Relaxed surfaces of MnFe6Al (Cmmm)

Miller indices refer to the conventional cell with roughly a = 7.2 Å, b = 10.2 Å, c = 10.2 Å. A slab's termination, or an adsorbate's site, needn't be the most stable one. Unless it was free, the lattice is the bulk crystal's, which may come from another functional.

A (001) slab (4 Al, 24 Fe and 4 Mn atoms, net moment 44.4 μB), relaxed in r2SCAN with the first 16 atoms held:
32
Lattice="6.2868 0 0 -2.1107 5.9219 0 0 0 23.2754" pbc="T T F"
Mn 0 0 9.727
Fe 4.187 1.481 9.707
Al 2.088 2.961 9.718
Fe -0.011 4.441 9.707
Fe 2.099 0.753 10.995
Fe 0.004 2.23 10.995
Fe 4.172 3.692 10.995
Fe 2.077 5.169 10.995
Fe 0 0 12.28
Mn 4.211 1.464 12.28
Fe 2.088 2.961 12.28
Mn -0.035 4.458 12.28
Fe 2.099 0.753 13.566
Fe 0.004 2.23 13.566
Fe 4.172 3.692 13.566
Fe 2.077 5.169 13.566
Al 4.201 1.471 7.128
Al -0.025 4.451 7.128
Fe 0 0 7.24
Fe 2.088 2.961 7.222
Fe 2.113 0.751 8.38
Fe -0.003 2.243 8.38
Fe 4.179 3.679 8.38
Fe 2.063 5.171 8.38
Fe 4.191 1.478 14.852
Al 2.088 2.961 14.862
Fe -0.015 4.444 14.852
Mn 0 0 14.962
Fe 2.177 0.752 16.046
Fe -0.023 2.303 16.046
Fe 4.199 3.619 16.046
Fe 1.999 5.17 16.046

A (110) slab (8 Al, 48 Fe and 8 Mn atoms, net moment 86.6 μB), relaxed in r2SCAN with the first 24 atoms held:
64
Lattice="6.2868 0 0 0 10.2803 0 0 0 25.3928" pbc="T T F"
Fe 2.099 3.855 10.846
Fe 2.099 6.425 10.846
Fe 2.099 1.286 10.853
Fe 2.099 8.995 10.853
Mn 4.211 0 11.565
Fe 4.187 2.573 11.582
Al 4.2 5.14 11.572
Fe 4.187 7.707 11.582
Fe 0.004 1.286 12.331
Fe 6.284 3.855 12.329
Fe 6.284 6.425 12.329
Fe 0.004 8.995 12.331
Fe 2.088 0 13.062
Al 2.088 2.562 13.062
Fe 2.088 5.14 13.062
Al 2.088 7.718 13.062
Fe 4.172 1.286 13.793
Fe 4.179 3.855 13.795
Fe 4.179 6.425 13.795
Fe 4.172 8.995 13.793
Fe 6.276 2.573 14.542
Fe 6.276 7.707 14.542
Mn 6.252 0 14.559
Al 6.262 5.14 14.552
Al 4.203 2.569 7.07
Al 4.203 7.711 7.07
Fe 4.276 0 7.326
Fe 4.208 5.14 7.311
Fe 6.244 3.862 7.889
Fe 6.244 6.419 7.889
Fe 6.224 1.322 7.962
Fe 6.224 8.958 7.962
Mn 2.049 0 8.479
Al 2.037 5.14 8.536
Fe 2.134 2.597 8.562
Fe 2.134 7.683 8.562
Fe 4.16 1.3 9.366
Fe 4.144 3.851 9.365
Fe 4.144 6.429 9.365
Fe 4.16 8.981 9.366
Fe 0.001 0 10.118
Mn 0.013 2.568 10.108
Fe 6.283 5.14 10.092
Mn 0.013 7.712 10.108
Fe 2.067 1.278 15.337
Fe 2.077 3.87 15.318
Fe 2.077 6.41 15.318
Fe 2.067 9.002 15.337
Mn 4.195 2.548 15.989
Fe 4.162 5.14 16.029
Mn 4.195 7.732 15.989
Fe 4.147 0 16.064
Fe 0.012 1.286 16.786
Fe 0.028 3.853 16.763
Fe 0.028 6.428 16.763
Fe 0.012 8.994 16.786
Fe 2.051 2.593 17.502
Fe 2.051 7.687 17.502
Mn 2.023 0 17.73
Al 1.994 5.14 17.733
Fe 4.186 3.871 18.08
Fe 4.186 6.41 18.08
Fe 4.271 1.252 18.155
Fe 4.271 9.029 18.155

A (011) slab (12 Al, 72 Fe and 12 Mn atoms, net moment 131 μB), relaxed in r2SCAN with the first 32 atoms held:
96
Lattice="7.2464 0 0 0 14.5352 0 0 0 23.3876" pbc="T T F"
Al 0 1.82 10.8
Mn 3.623 1.826 10.806
Fe 1.798 3.629 10.796
Fe 5.448 3.629 10.796
Mn 3.623 5.428 10.814
Mn 0 5.468 10.774
Fe 1.825 7.267 10.792
Fe 5.422 7.267 10.792
Mn 0 9.07 10.782
Al 3.623 9.076 10.789
Fe 1.819 10.9 10.793
Fe 5.427 10.9 10.793
Al 0 12.704 10.805
Al 3.623 12.727 10.783
Fe 1.804 14.531 10.795
Fe 5.442 14.531 10.795
Fe 1.798 1.817 12.609
Fe 5.448 1.817 12.609
Fe 0 3.632 12.611
Fe 3.623 3.632 12.611
Fe 1.798 5.447 12.613
Fe 5.448 5.447 12.613
Fe 0 7.268 12.614
Fe 3.623 7.269 12.613
Fe 1.819 9.082 12.612
Fe 5.427 9.082 12.612
Fe 0 10.9 12.611
Fe 3.623 10.9 12.611
Fe 1.819 12.718 12.61
Fe 5.427 12.718 12.61
Fe 0 14.532 12.608
Fe 3.623 14.531 12.609
Mn 0 9.037 6.945
Mn 3.623 9.12 6.928
Mn 3.623 12.791 6.947
Al 3.623 1.664 6.999
Al 0 1.944 6.998
Mn 0 5.353 6.968
Al 3.623 5.458 7.024
Al 0 12.728 7.005
Fe 1.667 0.08 7.27
Fe 5.579 0.08 7.27
Fe 1.985 3.546 7.284
Fe 5.262 3.546 7.284
Fe 1.765 10.946 7.347
Fe 5.481 10.946 7.347
Fe 1.828 7.212 7.373
Fe 5.418 7.212 7.373
Fe 0 7.259 8.945
Fe 1.829 9.087 8.946
Fe 5.418 9.087 8.946
Fe 0 -0.001 8.999
Fe 1.799 1.81 8.975
Fe 5.448 1.81 8.975
Fe 0 3.622 8.959
Fe 3.623 3.614 8.99
Fe 1.811 5.407 8.963
Fe 5.436 5.407 8.963
Fe 3.623 7.238 8.986
Fe 0 10.92 8.975
Fe 3.623 10.917 8.951
Fe 1.812 12.749 8.973
Fe 5.434 12.749 8.973
Fe 3.623 14.524 8.965
Mn 0 1.77 14.436
Mn 3.623 1.854 14.403
Fe 1.795 3.632 14.424
Fe 5.451 3.632 14.424
Al 0 5.431 14.423
Mn 3.623 5.419 14.403
Fe 1.801 7.254 14.418
Fe 5.445 7.254 14.418
Al 0 9.109 14.399
Al 3.623 9.06 14.421
Fe 1.826 10.909 14.431
Fe 5.42 10.909 14.431
Mn 0 12.731 14.42
Al 3.623 12.738 14.431
Fe 1.828 14.533 14.44
Fe 5.418 14.533 14.44
Fe 3.623 0.064 16.215
Fe 0 3.579 16.209
Fe 3.623 7.224 16.219
Fe 0 7.285 16.172
Fe 1.801 9.081 16.214
Fe 5.445 9.081 16.214
Fe 0 10.905 16.247
Fe 3.623 10.894 16.185
Fe 1.822 1.819 16.297
Fe 5.425 1.819 16.297
Fe 3.623 3.63 16.287
Fe 1.811 5.393 16.251
Fe 5.436 5.393 16.251
Fe 1.811 12.766 16.262
Fe 5.435 12.766 16.262
Fe 0 14.514 16.284

A (100) slab (12 Al, 72 Fe and 12 Mn atoms, net moment 131.9 μB), relaxed in r2SCAN with the first 32 atoms held:
96
Lattice="10.2756 0 0 0 10.2803 0 0 0 23.3511" pbc="T T F"
Fe 0 0 10.763
Mn 2.597 0 10.763
Fe 5.138 0 10.763
Mn 7.678 0 10.763
Al 0 2.562 10.763
Fe 2.568 2.573 10.763
Mn 5.138 2.553 10.763
Fe 7.707 2.573 10.763
Fe 0 5.14 10.763
Al 2.585 5.14 10.763
Fe 5.138 5.14 10.763
Al 7.691 5.14 10.763
Al 0 7.718 10.763
Fe 2.568 7.707 10.763
Mn 5.138 7.727 10.763
Fe 7.707 7.707 10.763
Fe 1.282 1.286 12.562
Fe 3.856 1.286 12.588
Fe 6.42 1.286 12.588
Fe 8.994 1.286 12.562
Fe 1.286 3.855 12.567
Fe 3.852 3.855 12.582
Fe 6.424 3.855 12.582
Fe 8.989 3.855 12.567
Fe 1.286 6.425 12.567
Fe 3.852 6.425 12.582
Fe 6.424 6.425 12.582
Fe 8.989 6.425 12.567
Fe 1.282 8.995 12.562
Fe 3.856 8.995 12.588
Fe 6.42 8.995 12.588
Fe 8.994 8.995 12.562
Mn 2.501 0 6.923
Mn 7.775 0 6.923
Mn 0 2.515 6.915
Mn 0 7.765 6.915
Al 5.138 2.557 7.005
Al 2.541 5.14 6.992
Al 7.734 5.14 6.992
Al 5.138 7.723 7.005
Fe 5.138 5.14 7.215
Fe 5.138 0 7.319
Fe 2.647 2.633 7.293
Fe 7.629 2.633 7.293
Fe 0 5.14 7.295
Fe 2.647 7.647 7.293
Fe 7.629 7.647 7.293
Fe 0 0 7.386
Fe 1.295 1.3 8.949
Fe 3.858 1.293 8.923
Fe 6.418 1.293 8.923
Fe 8.98 1.3 8.949
Fe 1.289 3.855 8.946
Fe 8.986 3.855 8.946
Fe 1.289 6.425 8.946
Fe 8.986 6.425 8.946
Fe 1.295 8.981 8.949
Fe 3.858 8.987 8.923
Fe 6.418 8.987 8.923
Fe 8.98 8.981 8.949
Fe 3.863 3.877 8.953
Fe 6.412 3.877 8.953
Fe 3.863 6.404 8.953
Fe 6.412 6.404 8.953
Fe 0 0 14.36
Mn 2.534 0 14.373
Fe 5.138 0 14.392
Mn 7.741 0 14.373
Mn 0 2.544 14.39
Al 5.138 2.546 14.375
Fe 2.57 2.571 14.387
Fe 7.706 2.571 14.387
Fe 0 5.14 14.392
Al 2.534 5.14 14.381
Fe 5.138 5.14 14.392
Al 7.742 5.14 14.381
Mn 0 7.736 14.39
Fe 2.57 7.709 14.387
Al 5.138 7.734 14.375
Fe 7.706 7.709 14.387
Fe 3.814 3.821 16.128
Fe 6.462 3.821 16.128
Fe 3.814 6.459 16.128
Fe 6.462 6.459 16.128
Fe 3.844 1.261 16.2
Fe 6.431 1.261 16.2
Fe 1.255 3.853 16.221
Fe 9.02 3.853 16.221
Fe 1.255 6.428 16.221
Fe 9.02 6.428 16.221
Fe 3.844 9.019 16.2
Fe 6.431 9.019 16.2
Fe 1.265 1.263 16.251
Fe 9.011 1.263 16.251
Fe 1.265 9.018 16.251
Fe 9.011 9.018 16.251

A (010) slab (8 Al, 48 Fe and 8 Mn atoms, net moment 88.8 μB), relaxed in r2SCAN with the first 32 atoms held:
64
Lattice="7.2464 0 0 0 10.2803 0 0 0 23.2738" pbc="T T F"
Fe 1.798 1.286 9.714
Fe 5.448 1.286 9.714
Fe 1.804 3.855 9.71
Fe 5.442 3.855 9.71
Fe 1.804 6.425 9.71
Fe 5.442 6.425 9.71
Fe 1.798 8.995 9.714
Fe 5.448 8.995 9.714
Fe 0 0 10.996
Fe 3.623 0 10.996
Al 0 2.562 10.996
Mn 3.623 2.553 10.996
Fe 0 5.14 10.996
Fe 3.623 5.14 10.996
Al 0 7.718 10.996
Mn 3.623 7.727 10.996
Fe 1.798 1.286 12.278
Fe 5.448 1.286 12.278
Fe 1.804 3.855 12.282
Fe 5.442 3.855 12.282
Fe 1.804 6.425 12.282
Fe 5.442 6.425 12.282
Fe 1.798 8.995 12.278
Fe 5.448 8.995 12.278
Mn 3.623 0 13.536
Al 3.623 5.14 13.549
Mn 0 0 13.594
Fe 0 2.573 13.564
Fe 3.623 2.573 13.566
Al 0 5.14 13.581
Fe 0 7.707 13.564
Fe 3.623 7.707 13.566
Fe 1.862 1.341 7.224
Fe 5.384 1.341 7.224
Fe 1.804 3.796 7.219
Fe 5.442 3.796 7.219
Fe 1.804 6.484 7.219
Fe 5.442 6.484 7.219
Fe 1.862 8.939 7.224
Fe 5.384 8.939 7.224
Mn 0 0 8.273
Mn 3.623 0 8.398
Fe 0 2.572 8.417
Fe 3.623 2.586 8.426
Al 0 5.14 8.359
Al 3.623 5.14 8.375
Fe 0 7.708 8.417
Fe 3.623 7.695 8.426
Fe 1.819 1.301 14.892
Fe 5.427 1.301 14.892
Fe 1.813 3.85 14.886
Fe 5.434 3.85 14.886
Fe 1.813 6.431 14.886
Fe 5.434 6.431 14.886
Fe 1.819 8.979 14.892
Fe 5.427 8.979 14.892
Fe 3.623 0 16.013
Fe 0 5.14 16.04
Fe 3.623 5.14 16.012
Fe 0 0 16.056
Mn 0 2.569 16.215
Al 3.623 2.573 16.154
Mn 0 7.711 16.215
Al 3.623 7.707 16.154

A (111) slab (8 Al, 48 Fe and 8 Mn atoms, net moment 88.8 μB), relaxed in r2SCAN with the first 32 atoms held:
64
Lattice="6.2868 0 0 2.1107 11.864 0 0 0 23.2847" pbc="T T F"
Fe 6.283 -0.001 9.708
Fe 4.199 1.478 9.716
Fe 2.115 2.957 9.724
Fe 6.297 4.447 9.718
Fe 4.21 5.925 9.721
Fe 2.111 7.41 9.716
Fe 6.298 8.895 9.712
Fe 4.211 10.373 9.714
Mn 2.076 0.731 11.013
Fe 6.283 2.227 10.991
Al 4.199 3.698 10.995
Fe 2.108 5.185 11.005
Al 6.311 6.676 10.991
Fe 4.21 8.151 11.003
Mn 2.111 9.652 11.007
Fe 6.298 11.126 10.988
Fe 0 0 12.282
Fe 4.188 1.49 12.271
Fe 2.1 2.969 12.283
Fe 6.29 4.453 12.276
Fe 4.199 5.932 12.282
Fe 2.108 7.411 12.288
Fe 6.297 8.895 12.281
Fe 4.21 10.374 12.292
Fe 2.099 0.738 13.576
Mn 6.287 2.212 13.556
Fe 4.187 3.713 13.56
Al 2.086 5.188 13.573
Fe 6.29 6.679 13.559
Al 4.199 8.166 13.569
Fe 2.115 9.637 13.572
Mn 6.321 11.133 13.55
Fe 4.164 1.496 7.247
Fe 2.194 2.936 7.233
Fe 6.226 4.458 7.211
Fe 4.261 5.913 7.237
Fe 2.082 7.461 7.22
Fe 6.316 8.845 7.232
Fe 4.191 10.417 7.231
Fe 2.15 11.807 7.243
Mn 6.33 2.228 8.331
Mn 2.096 5.175 8.319
Fe 2.119 0.719 8.43
Fe 4.214 3.704 8.448
Fe 6.295 6.682 8.427
Al 4.19 8.155 8.389
Fe 2.11 9.631 8.416
Al 6.315 11.111 8.388
Fe 4.172 1.495 14.901
Fe 2.115 2.973 14.906
Fe 6.306 4.483 14.888
Fe 4.215 5.95 14.889
Fe 2.089 7.418 14.879
Fe 6.29 8.882 14.876
Fe 4.178 10.372 14.874
Fe 2.113 11.843 14.891
Fe 6.285 2.219 16.021
Fe 2.169 5.143 16.041
Fe 4.194 8.179 16.037
Fe 6.228 11.179 16.017
Al 2.06 0.735 16.144
Al 4.242 3.718 16.15
Mn 2.042 9.641 16.236
Mn 6.336 6.679 16.266

A (112) slab (12 Al, 72 Fe and 12 Mn atoms, net moment 131.7 μB), relaxed in r2SCAN with the first 36 atoms held:
96
Lattice="6.2868 0 0 -2.0655 15.6832 0 0 0 26.9078" pbc="T T F"
Mn 0.035 3.367 11.5
Fe 4.211 7.277 11.513
Al 2.135 11.203 11.504
Fe 0.035 15.115 11.508
Fe -0.004 0.841 11.989
Fe 4.21 4.747 12.004
Fe 2.113 8.682 11.991
Fe 0.034 12.593 11.999
Fe 4.199 2.236 12.481
Mn 2.111 6.146 12.468
Fe 0.023 10.078 12.481
Mn 4.221 14.01 12.494
Fe 2.115 3.631 12.973
Fe 0.011 7.562 12.963
Fe 4.219 11.474 12.971
Fe 2.122 15.409 12.958
Fe 2.121 12.878 13.449
Mn 2.076 1.106 13.462
Fe 0.011 5.041 13.454
Al 4.197 8.953 13.457
Fe -0.004 2.527 13.931
Fe 4.21 6.436 13.94
Fe 2.113 10.366 13.932
Fe 0.034 14.272 13.944
Fe 0 0 14.422
Al 4.199 3.916 14.416
Fe 2.111 7.842 14.422
Al 0.023 11.767 14.428
Fe 4.188 1.411 14.899
Fe 2.108 5.317 14.912
Fe 0.011 9.247 14.904
Fe 4.225 13.156 14.913
Fe 2.1 2.805 15.395
Al 0.024 6.73 15.386
Fe 4.211 10.642 15.389
Mn 2.145 14.578 15.382
Fe -0.116 2.501 7.391
Al 4.164 15.655 7.553
Fe 4.286 3.973 7.684
Fe 4.192 1.354 8.197
Fe 1.996 5.293 8.242
Fe 4.135 13.243 8.288
Mn 2.125 2.768 8.443
Mn 4.318 10.607 8.461
Fe 2.125 14.53 8.633
Fe 0.052 6.712 8.651
Fe 2.034 0.209 9.049
Fe 0.003 4.201 9.105
Fe 2.159 12.013 9.099
Fe 4.138 8.123 9.202
Mn 4.177 5.641 9.495
Fe 2.122 9.477 9.532
Al 0.034 13.379 9.455
Fe 0.031 1.636 9.597
Fe 4.222 3.06 10.033
Fe 2.078 7.025 10.062
Fe 0.022 10.937 10.101
Fe 4.239 14.839 10.07
Al 4.185 0.536 10.547
Fe 2.126 4.446 10.532
Al 0.004 8.437 10.487
Fe 4.239 12.301 10.543
Fe 2.125 1.959 11
Fe 0.007 5.901 11.009
Fe 4.214 9.811 11.019
Fe 2.113 13.703 11.006
Fe 2.077 12.049 15.827
Fe 2.098 0.26 15.95
Fe 0.036 4.209 15.885
Fe 4.216 8.117 15.876
Mn -0.019 1.665 16.316
Mn 2.096 9.536 16.336
Fe 4.233 5.577 16.434
Fe 0.009 13.44 16.41
Fe 4.149 3.066 16.827
Fe 2.148 6.988 16.884
Fe -0.05 10.904 16.851
Fe 4.229 14.829 16.886
Mn 4.116 12.289 17.287
Fe 4.146 0.54 17.359
Fe 0.007 8.409 17.383
Al 2.181 4.507 17.522
Fe 0.049 5.902 17.735
Fe 2.132 1.961 17.805
Fe 4.166 9.77 17.836
Fe 2.027 13.706 17.855
Fe -0.04 3.382 18.163
Fe 1.958 11.216 18.241
Al 4.231 7.29 18.32
Al 0.062 15.161 18.524
Fe -0.038 0.808 18.637
Fe 2.136 8.751 18.718
Fe -0.084 12.611 18.78
Fe 4.095 14.026 19.182
Mn -0.074 10.086 19.379
Fe 3.942 11.496 19.58

A (201) slab (12 Al, 72 Fe and 12 Mn atoms, net moment 132.1 μB), relaxed in r2SCAN with the first 40 atoms held:
96
Lattice="10.2756 0 0 5.1378 10.9001 0 0 0 24.1113" pbc="T T F"
Mn 2.597 1.204 10.137
Fe 5.138 1.204 10.137
Mn 7.678 1.204 10.137
Fe 10.276 1.204 10.137
Fe 3.852 7.869 10.557
Fe 6.424 7.869 10.557
Fe 8.989 7.864 10.571
Fe 11.562 7.864 10.571
Fe 2.568 3.631 10.992
Mn 5.138 3.612 10.986
Fe 7.707 3.631 10.992
Al 10.276 3.621 10.989
Fe 6.42 10.294 11.406
Fe 8.994 10.285 11.431
Fe 11.557 10.285 11.431
Fe 14.132 10.294 11.406
Fe 5.138 6.052 11.846
Al 7.691 6.052 11.846
Fe 10.276 6.052 11.846
Al 12.86 6.052 11.846
Fe 1.282 1.819 12.261
Fe 3.856 1.81 12.285
Fe 6.42 1.81 12.285
Fe 8.994 1.819 12.261
Mn 5.138 8.492 12.706
Fe 7.707 8.473 12.699
Al 10.276 8.483 12.702
Fe 12.844 8.473 12.699
Fe 3.852 4.236 13.134
Fe 6.424 4.236 13.134
Fe 8.989 4.241 13.12
Fe 11.562 4.241 13.12
Fe 0 0 13.554
Mn 2.54 0 13.554
Fe 5.138 0 13.554
Mn 7.735 0 13.554
Fe 3.852 6.659 13.988
Fe 6.424 6.659 13.988
Fe 8.989 6.664 13.974
Fe 11.562 6.664 13.974
Fe 6.444 9.181 7.275
Fe 8.97 9.19 7.256
Fe 11.581 9.19 7.256
Fe 14.107 9.181 7.275
Mn 10.276 4.821 7.431
Al 5.138 4.73 7.528
Fe 2.627 4.727 7.778
Fe 7.649 4.727 7.778
Fe 1.275 0.639 8.008
Fe 9.001 0.639 8.008
Fe 3.86 0.658 7.956
Fe 6.415 0.658 7.956
Al 7.73 7.217 8.286
Al 12.821 7.217 8.286
Fe 5.138 7.187 8.392
Fe 10.276 7.247 8.465
Fe 3.859 2.973 8.821
Fe 6.416 2.973 8.821
Fe 9.006 2.992 8.84
Fe 11.545 2.992 8.84
Al 5.138 9.697 9.323
Fe 7.704 9.654 9.285
Mn 10.276 9.736 9.315
Fe 12.847 9.654 9.285
Fe 8.998 5.448 9.697
Fe 11.553 5.448 9.697
Fe 3.859 5.461 9.708
Fe 6.417 5.461 9.708
Al 5.138 2.426 14.374
Mn 10.276 2.403 14.388
Fe 2.566 2.458 14.415
Fe 7.71 2.458 14.415
Fe 6.416 9.113 14.846
Fe 8.998 9.095 14.839
Fe 11.553 9.095 14.839
Fe 14.135 9.113 14.846
Fe 5.138 4.902 15.298
Fe 10.276 4.877 15.265
Al 2.551 4.891 15.416
Al 7.725 4.891 15.416
Fe 1.288 0.627 15.724
Fe 3.853 0.633 15.659
Fe 6.422 0.633 15.659
Fe 8.988 0.627 15.724
Fe 7.654 7.38 15.924
Fe 12.897 7.38 15.924
Al 5.138 7.282 16.201
Mn 10.276 7.251 16.332
Fe 3.829 2.928 16.454
Fe 6.446 2.928 16.454
Fe 8.977 2.95 16.476
Fe 11.574 2.95 16.476
Fe 5.138 9.759 16.774
Fe 10.276 9.845 16.762
Mn 7.733 9.746 17.103
Mn 12.818 9.746 17.103

A (021) slab (12 Al, 72 Fe and 12 Mn atoms, net moment 130.6 μB), relaxed in r2SCAN with the first 36 atoms held:
96
Lattice="7.2464 0 0 -3.6232 11.4926 0 0 0 28.0686" pbc="T T F"
Fe 1.798 0.574 11.736
Fe 5.448 0.574 11.736
Fe -1.804 6.32 11.737
Fe 1.804 6.32 11.737
Al 0 4.589 12.309
Mn 3.623 4.581 12.305
Fe 0 10.339 12.312
Fe 3.623 10.339 12.311
Fe 1.798 2.874 12.885
Fe 5.448 2.874 12.885
Fe -1.804 8.619 12.886
Fe 1.804 8.619 12.886
Mn 3.623 1.161 13.436
Mn 0 1.136 13.487
Fe 0 6.895 13.462
Fe 3.623 6.895 13.462
Fe 1.804 5.17 14.038
Fe 5.442 5.17 14.038
Fe -1.798 10.916 14.039
Fe 1.798 10.916 14.039
Fe 0 3.451 14.612
Fe 3.623 3.45 14.613
Al 0 9.201 14.614
Mn 3.623 9.209 14.618
Fe 1.825 1.723 15.188
Fe 5.422 1.723 15.188
Fe -1.804 7.469 15.187
Fe 1.804 7.469 15.187
Al 3.623 5.753 15.745
Fe 0 0 15.76
Fe 3.623 0 15.76
Al 0 5.739 15.774
Fe 1.819 4.024 16.333
Fe 5.427 4.024 16.333
Fe -1.798 9.77 16.332
Fe 1.798 9.77 16.332
Fe 1.861 2.575 7.193
Fe 5.385 2.575 7.193
Mn 0 6.683 7.585
Fe 0 1.017 7.747
Al 3.623 6.943 7.736
Fe 3.623 0.953 7.789
Fe -1.833 10.865 8.307
Fe 1.833 10.865 8.307
Fe 1.949 5.229 8.45
Fe 5.297 5.229 8.45
Mn 0 3.609 8.592
Mn 3.623 3.403 8.787
Fe 0 9.192 8.8
Fe 3.623 9.204 8.905
Fe 1.756 1.711 9.419
Fe 5.491 1.711 9.419
Fe -1.791 7.535 9.369
Fe 1.791 7.535 9.369
Fe 0 5.781 10.019
Al 3.623 11.467 10.048
Fe 3.623 5.761 10.054
Mn 0 11.491 10.06
Fe 1.784 4.008 10.576
Fe 5.462 4.008 10.576
Fe -1.805 9.762 10.617
Fe 1.805 9.762 10.617
Fe 0 2.307 11.127
Fe 3.623 2.31 11.131
Al 0 8.053 11.142
Al 3.623 8.037 11.172
Mn 0 2.276 16.902
Al 3.623 2.284 16.917
Fe 3.623 8.034 16.946
Fe 0 8.03 16.965
Fe 1.826 0.579 17.449
Fe 5.421 0.579 17.449
Fe -1.808 6.35 17.503
Fe 1.808 6.35 17.503
Fe 0 4.609 18.031
Fe 3.623 4.607 18.023
Mn 3.623 10.363 18.031
Mn 0 10.337 18.065
Fe 1.819 2.858 18.607
Fe 5.427 2.858 18.607
Fe -1.823 8.605 18.725
Fe 1.823 8.605 18.725
Fe 0 1.125 19.248
Fe 3.623 1.125 19.264
Al 3.623 6.896 19.337
Mn 0 6.848 19.438
Fe 1.885 5.057 19.647
Fe 5.362 5.057 19.647
Fe -1.81 10.948 19.795
Fe 1.81 10.948 19.795
Fe 0 9.327 20.341
Fe 3.623 9.314 20.303
Al 0 3.558 20.411
Al 3.623 3.435 20.453
Fe 1.738 1.761 20.773
Fe 5.508 1.761 20.773
